Relaxed structures from a DFT study of the reaction SiH2Cl2(g) → SiH2Cl* + Cl* (dissociative adsorption) at neighbouring atoms of two dimers in one row (bare Si and bare Si) on otherwise H-covered Si(001)-2×1

They can include metastable forms and reference structures, such as a clean host or a free molecule. Learned potentials proposed many of the starting structures, and made any amorphous part.

A slab (Cl2H48Si113), relaxed in r2SCAN+rVV10 with the first 64 atoms held:
163
Lattice="15.3748 0 0 0 15.3748 0 0 0 27.5" pbc="T T F"
H 1.922 0.789 6
H 5.766 0.789 6
H 9.609 0.789 6
H 13.453 0.789 6
H 1.922 3.055 6
H 5.766 3.055 6
H 9.609 3.055 6
H 13.453 3.055 6
H 1.922 4.633 6
H 5.766 4.633 6
H 9.609 4.633 6
H 13.453 4.633 6
H 1.922 6.899 6
H 5.766 6.899 6
H 9.609 6.899 6
H 13.453 6.899 6
H 1.922 8.476 6
H 5.766 8.476 6
H 9.609 8.476 6
H 13.453 8.476 6
H 1.922 10.742 6
H 5.766 10.742 6
H 9.609 10.742 6
H 13.453 10.742 6
H 1.922 12.32 6
H 5.766 12.32 6
H 9.609 12.32 6
H 13.453 12.32 6
H 1.922 14.586 6
H 5.766 14.586 6
H 9.609 14.586 6
H 13.453 14.586 6
Si 1.922 1.922 6.968
Si 5.766 1.922 6.968
Si 9.609 1.922 6.968
Si 13.453 1.922 6.968
Si 1.922 5.766 6.968
Si 5.766 5.766 6.968
Si 9.609 5.766 6.968
Si 13.453 5.766 6.968
Si 1.922 9.609 6.968
Si 5.766 9.609 6.968
Si 9.609 9.609 6.968
Si 13.453 9.609 6.968
Si 1.922 13.453 6.968
Si 5.766 13.453 6.968
Si 9.609 13.453 6.968
Si 13.453 13.453 6.968
Si 0 1.922 8.327
Si 3.844 1.922 8.327
Si 7.687 1.922 8.327
Si 11.531 1.922 8.327
Si 0 5.766 8.327
Si 3.844 5.766 8.327
Si 7.687 5.766 8.327
Si 11.531 5.766 8.327
Si 0 9.609 8.327
Si 3.844 9.609 8.327
Si 7.687 9.609 8.327
Si 11.531 9.609 8.327
Si 0 13.453 8.327
Si 3.844 13.453 8.327
Si 7.687 13.453 8.327
Si 11.531 13.453 8.327
Si 3.876 0 9.683
Si 7.655 0 9.683
Si 11.567 0.001 9.681
Si 15.342 0 9.683
Si 3.875 3.843 9.683
Si 7.655 3.844 9.684
Si 11.567 3.843 9.682
Si 15.342 3.843 9.683
Si 3.875 7.687 9.683
Si 7.656 7.688 9.686
Si 11.562 7.688 9.686
Si 15.341 7.687 9.684
Si 3.875 11.531 9.683
Si 7.656 11.53 9.686
Si 11.561 11.53 9.687
Si 15.341 11.531 9.684
Si 1.922 0.001 10.958
Si 9.613 0.003 10.953
Si 1.922 3.844 10.958
Si 9.612 3.842 10.954
Si 1.921 7.687 10.958
Si 9.608 7.69 10.966
Si 1.921 11.531 10.958
Si 9.607 11.528 10.967
Si 5.764 0.002 11.122
Si 13.454 0.001 11.124
Si 5.764 3.842 11.123
Si 13.454 3.843 11.125
Si 5.764 7.686 11.124
Si 13.452 7.687 11.127
Si 5.764 11.532 11.124
Si 13.452 11.531 11.127
Si 1.922 1.922 12.274
Si 9.611 1.922 12.271
Si 1.921 5.766 12.275
Si 9.613 5.764 12.272
Si 1.92 9.609 12.275
Si 9.617 9.609 12.297
Si 1.92 13.453 12.273
Si 9.614 13.455 12.271
Si 5.765 1.922 12.527
Si 13.453 1.922 12.527
Si 5.759 5.764 12.522
Si 13.454 5.764 12.527
Si 5.753 9.609 12.524
Si 13.455 9.609 12.529
Si 5.759 13.455 12.52
Si 13.453 13.455 12.526
Si 0.109 1.922 13.768
Si 3.734 1.923 13.768
Si 7.798 1.922 13.763
Si 11.421 1.922 13.766
Si 0.109 5.765 13.769
Si 3.733 5.766 13.768
Si 7.788 5.754 13.755
Si 11.424 5.764 13.768
Si 0.109 9.608 13.769
Si 3.729 9.607 13.772
Si 7.772 9.607 13.774
Si 11.435 9.609 13.783
Si 0.108 13.454 13.767
Si 3.733 13.455 13.766
Si 7.789 13.465 13.753
Si 11.424 13.455 13.768
Si 8.418 7.679 14.927
Si 8.421 11.539 14.919
Si 0.717 0.001 14.988
Si 3.125 0.001 14.988
Si 8.404 0.002 14.985
Si 10.812 0.001 14.987
Si 0.718 3.844 14.988
Si 3.126 3.844 14.988
Si 8.404 3.841 14.985
Si 10.812 3.843 14.987
Si 0.717 7.686 14.99
Si 3.126 7.685 14.993
Si 10.815 7.684 14.989
Si 0.712 11.532 14.988
Si 3.12 11.534 14.983
Si 10.817 11.535 14.989
H 5.9 9.663 16.178
H 0.182 0 16.381
H 3.662 -0.001 16.381
H 7.865 0 16.377
H 11.346 0.002 16.381
H 0.182 3.843 16.382
H 3.662 3.844 16.381
H 7.864 3.842 16.377
H 11.346 3.842 16.381
H 0.18 7.686 16.383
H 3.664 7.684 16.385
H 11.333 7.674 16.389
H 0.182 11.532 16.383
H 3.65 11.541 16.38
H 11.334 11.545 16.388
Si 6.208 10.255 17.495
H 6.226 11.727 17.491
Cl 8.038 9.571 18.109
Cl 4.78 9.623 18.814

A slab (Cl2H48Si113), relaxed in r2SCAN+rVV10 with the first 64 atoms held:
163
Lattice="15.3748 0 0 0 15.3748 0 0 0 27.5" pbc="T T F"
H 1.922 0.789 6
H 5.766 0.789 6
H 9.609 0.789 6
H 13.453 0.789 6
H 1.922 3.055 6
H 5.766 3.055 6
H 9.609 3.055 6
H 13.453 3.055 6
H 1.922 4.633 6
H 5.766 4.633 6
H 9.609 4.633 6
H 13.453 4.633 6
H 1.922 6.899 6
H 5.766 6.899 6
H 9.609 6.899 6
H 13.453 6.899 6
H 1.922 8.476 6
H 5.766 8.476 6
H 9.609 8.476 6
H 13.453 8.476 6
H 1.922 10.742 6
H 5.766 10.742 6
H 9.609 10.742 6
H 13.453 10.742 6
H 1.922 12.32 6
H 5.766 12.32 6
H 9.609 12.32 6
H 13.453 12.32 6
H 1.922 14.586 6
H 5.766 14.586 6
H 9.609 14.586 6
H 13.453 14.586 6
Si 1.922 1.922 6.968
Si 5.766 1.922 6.968
Si 9.609 1.922 6.968
Si 13.453 1.922 6.968
Si 1.922 5.766 6.968
Si 5.766 5.766 6.968
Si 9.609 5.766 6.968
Si 13.453 5.766 6.968
Si 1.922 9.609 6.968
Si 5.766 9.609 6.968
Si 9.609 9.609 6.968
Si 13.453 9.609 6.968
Si 1.922 13.453 6.968
Si 5.766 13.453 6.968
Si 9.609 13.453 6.968
Si 13.453 13.453 6.968
Si 0 1.922 8.327
Si 3.844 1.922 8.327
Si 7.687 1.922 8.327
Si 11.531 1.922 8.327
Si 0 5.766 8.327
Si 3.844 5.766 8.327
Si 7.687 5.766 8.327
Si 11.531 5.766 8.327
Si 0 9.609 8.327
Si 3.844 9.609 8.327
Si 7.687 9.609 8.327
Si 11.531 9.609 8.327
Si 0 13.453 8.327
Si 3.844 13.453 8.327
Si 7.687 13.453 8.327
Si 11.531 13.453 8.327
Si 3.877 0 9.684
Si 7.655 0 9.684
Si 11.567 0.002 9.679
Si 15.344 0.001 9.683
Si 3.876 3.843 9.684
Si 7.655 3.844 9.684
Si 11.566 3.844 9.682
Si 15.343 3.844 9.684
Si 3.876 7.687 9.683
Si 7.655 7.688 9.687
Si 11.56 7.687 9.684
Si 15.341 7.686 9.682
Si 3.875 11.531 9.684
Si 7.656 11.53 9.687
Si 11.559 11.53 9.686
Si 15.341 11.532 9.684
Si 1.924 -0.001 10.959
Si 9.613 0.003 10.951
Si 1.922 3.843 10.959
Si 9.611 3.842 10.955
Si 1.921 7.686 10.956
Si 9.608 7.69 10.965
Si 1.921 11.532 10.959
Si 9.606 11.529 10.968
Si 5.764 0 11.126
Si 13.455 0.004 11.119
Si 5.765 3.841 11.125
Si 13.454 3.843 11.125
Si 5.763 7.688 11.127
Si 13.452 7.684 11.121
Si 5.764 11.533 11.126
Si 13.451 11.531 11.124
Si 1.923 1.921 12.275
Si 9.611 1.921 12.27
Si 1.921 5.766 12.275
Si 9.613 5.765 12.273
Si 1.917 9.608 12.271
Si 9.615 9.607 12.296
Si 1.924 13.453 12.278
Si 9.612 13.458 12.27
Si 5.765 1.921 12.529
Si 13.453 1.922 12.526
Si 5.761 5.765 12.525
Si 13.453 5.764 12.526
Si 5.753 9.612 12.527
Si 13.452 9.604 12.52
Si 5.76 13.453 12.529
Si 13.452 13.46 12.518
Si 0.109 1.922 13.767
Si 3.734 1.92 13.77
Si 7.799 1.919 13.764
Si 11.422 1.922 13.766
Si 0.108 5.764 13.768
Si 3.733 5.765 13.77
Si 7.79 5.757 13.759
Si 11.424 5.764 13.768
Si 0.102 9.604 13.76
Si 3.724 9.61 13.77
Si 7.773 9.607 13.778
Si 11.438 9.606 13.776
Si 0.102 13.459 13.76
Si 3.733 13.453 13.78
Si 7.792 13.465 13.757
Si 11.428 13.459 13.76
Si 8.416 7.681 14.939
Si 8.445 11.538 14.905
Si 0.715 0 14.988
Si 3.123 0.002 14.995
Si 8.406 0.001 14.989
Si 10.814 0.001 14.986
Si 0.716 3.843 14.987
Si 3.125 3.842 14.989
Si 8.405 3.84 14.984
Si 10.813 3.843 14.986
Si 0.713 7.687 14.987
Si 3.122 7.687 14.989
Si 10.817 7.685 14.989
Si 0.689 11.531 14.973
Si 3.091 11.529 14.98
Si 10.834 11.535 14.978
H 5.851 10.141 16.208
H 3.656 0.004 16.39
H 7.871 0.007 16.382
H 11.352 0 16.379
H 0.181 3.843 16.381
H 3.66 3.844 16.383
H 7.867 3.841 16.377
H 11.347 3.842 16.38
H 0.177 7.69 16.381
H 3.66 7.694 16.384
H 11.345 7.677 16.385
H 0.16 11.53 16.369
H 3.572 11.518 16.394
H 11.346 11.545 16.379
H 0.175 15.373 16.38
Cl 6.157 12.707 17.522
Si 6.071 10.662 17.571
Cl 7.835 9.902 18.271
H 4.999 10.275 18.504

A slab (Cl2H48Si113), relaxed in r2SCAN+rVV10 with the first 64 atoms held:
163
Lattice="15.3748 0 0 0 15.3748 0 0 0 27.5" pbc="T T F"
H 1.922 0.789 6
H 5.766 0.789 6
H 9.609 0.789 6
H 13.453 0.789 6
H 1.922 3.055 6
H 5.766 3.055 6
H 9.609 3.055 6
H 13.453 3.055 6
H 1.922 4.633 6
H 5.766 4.633 6
H 9.609 4.633 6
H 13.453 4.633 6
H 1.922 6.899 6
H 5.766 6.899 6
H 9.609 6.899 6
H 13.453 6.899 6
H 1.922 8.476 6
H 5.766 8.476 6
H 9.609 8.476 6
H 13.453 8.476 6
H 1.922 10.742 6
H 5.766 10.742 6
H 9.609 10.742 6
H 13.453 10.742 6
H 1.922 12.32 6
H 5.766 12.32 6
H 9.609 12.32 6
H 13.453 12.32 6
H 1.922 14.586 6
H 5.766 14.586 6
H 9.609 14.586 6
H 13.453 14.586 6
Si 1.922 1.922 6.968
Si 5.766 1.922 6.968
Si 9.609 1.922 6.968
Si 13.453 1.922 6.968
Si 1.922 5.766 6.968
Si 5.766 5.766 6.968
Si 9.609 5.766 6.968
Si 13.453 5.766 6.968
Si 1.922 9.609 6.968
Si 5.766 9.609 6.968
Si 9.609 9.609 6.968
Si 13.453 9.609 6.968
Si 1.922 13.453 6.968
Si 5.766 13.453 6.968
Si 9.609 13.453 6.968
Si 13.453 13.453 6.968
Si 0 1.922 8.327
Si 3.844 1.922 8.327
Si 7.687 1.922 8.327
Si 11.531 1.922 8.327
Si 0 5.766 8.327
Si 3.844 5.766 8.327
Si 7.687 5.766 8.327
Si 11.531 5.766 8.327
Si 0 9.609 8.327
Si 3.844 9.609 8.327
Si 7.687 9.609 8.327
Si 11.531 9.609 8.327
Si 0 13.453 8.327
Si 3.844 13.453 8.327
Si 7.687 13.453 8.327
Si 11.531 13.453 8.327
Si 3.876 0 9.683
Si 7.655 0 9.684
Si 11.567 0 9.681
Si 15.343 0.001 9.682
Si 3.875 3.843 9.683
Si 7.654 3.844 9.683
Si 11.566 3.843 9.681
Si 15.343 3.843 9.682
Si 3.875 7.688 9.684
Si 7.655 7.689 9.687
Si 11.561 7.688 9.687
Si 15.343 7.687 9.684
Si 3.875 11.531 9.684
Si 7.655 11.53 9.687
Si 11.561 11.53 9.687
Si 15.343 11.531 9.684
Si 1.922 0 10.958
Si 9.612 0.002 10.953
Si 1.921 3.843 10.957
Si 9.611 3.84 10.953
Si 1.922 7.688 10.96
Si 9.607 7.691 10.967
Si 1.922 11.53 10.96
Si 9.606 11.528 10.967
Si 5.764 0.001 11.124
Si 13.455 0.002 11.122
Si 5.764 3.841 11.123
Si 13.455 3.841 11.122
Si 5.764 7.688 11.127
Si 13.454 7.686 11.124
Si 5.763 11.531 11.126
Si 13.453 11.532 11.124
Si 1.922 1.921 12.274
Si 9.611 1.921 12.271
Si 1.92 5.764 12.273
Si 9.614 5.764 12.271
Si 1.924 9.609 12.279
Si 9.615 9.61 12.299
Si 1.921 13.453 12.274
Si 9.614 13.454 12.272
Si 5.764 1.921 12.527
Si 13.454 1.921 12.526
Si 5.756 5.764 12.523
Si 13.456 5.762 12.521
Si 5.749 9.61 12.53
Si 13.46 9.609 12.523
Si 5.758 13.454 12.524
Si 13.456 13.457 12.522
Si 0.109 1.921 13.767
Si 3.734 1.921 13.768
Si 7.798 1.921 13.763
Si 11.423 1.921 13.765
Si 7.787 5.749 13.755
Si 0.108 5.763 13.765
Si 3.73 5.765 13.769
Si 11.429 5.759 13.762
Si 0.109 9.609 13.767
Si 3.729 9.608 13.784
Si 7.768 9.616 13.781
Si 11.442 9.611 13.776
Si 0.108 13.455 13.766
Si 3.731 13.453 13.769
Si 7.789 13.468 13.757
Si 11.429 13.459 13.763
Si 8.431 7.68 14.908
Si 8.431 11.543 14.923
Si 0.717 0 14.987
Si 3.125 0 14.988
Si 8.406 0.004 14.987
Si 10.814 0.001 14.986
Si 0.716 3.843 14.987
Si 3.125 3.842 14.988
Si 8.407 3.839 14.985
Si 10.814 3.842 14.985
Si 0.71 7.685 14.985
Si 3.117 7.681 14.994
Si 10.827 7.682 14.976
Si 0.711 11.533 14.986
Si 3.118 11.536 14.994
Si 10.826 11.538 14.98
H 0.18 -0.001 16.38
H 3.661 0 16.382
H 7.868 0.001 16.38
H 11.35 0.002 16.38
H 0.18 3.843 16.38
H 3.661 3.844 16.381
H 7.868 3.842 16.378
H 11.349 3.844 16.379
H 0.171 7.684 16.377
H 3.635 7.666 16.392
H 11.331 7.674 16.382
H 0.173 11.533 16.378
H 3.639 11.548 16.392
H 11.339 11.545 16.382
H 8.863 9.644 17.016
Cl 5.987 9.605 17.226
Si 7.844 9.214 17.996
H 7.917 7.79 18.362
Cl 8.116 10.329 19.688
